Relaxed surfaces of Bi2TeSe2 (R-3m)

Miller indices refer to the conventional cell with roughly a = 4.3 Å, c = 31.7 Å. A slab's termination, or an adsorbate's site, needn't be the most stable one. Unless it was free, the lattice is the bulk crystal's, which may come from another functional.

A (0001) slab (4 Bi, 4 Se and 2 Te atoms), relaxed in r2SCAN+rVV10:
10
Lattice="4.1658 0 0 -2.0829 3.6077 0 0 0 31.253" pbc="T T F"
Se 0 0 6.882
Bi 2.083 1.203 8.417
Te 0 2.405 10.565
Bi 0 0 12.707
Se 2.083 1.203 14.25
Se 0 2.405 17.003
Bi 0 0 18.546
Te 2.083 1.203 20.688
Bi 0 2.405 22.836
Se 0 0 24.371

A (0001) slab (6 Bi, 6 Se and 3 Te atoms), relaxed in r2SCAN+rVV10 with the first 5 atoms held:
15
Lattice="4.1658 0 0 -2.0829 3.6077 0 0 0 40.8673" pbc="T T F"
Se 0 2.405 16.844
Bi 0 0 18.35
Te 2.083 1.203 20.434
Bi 0 2.405 22.517
Se 0 0 24.023
Se 0 0 6.71
Bi 2.083 1.203 8.242
Te 0 2.405 10.391
Bi 0 0 12.534
Se 2.083 1.203 14.078
Se 2.083 1.203 26.79
Bi 0 2.405 28.333
Te 0 0 30.476
Bi 2.083 1.203 32.625
Se 0 2.405 34.157
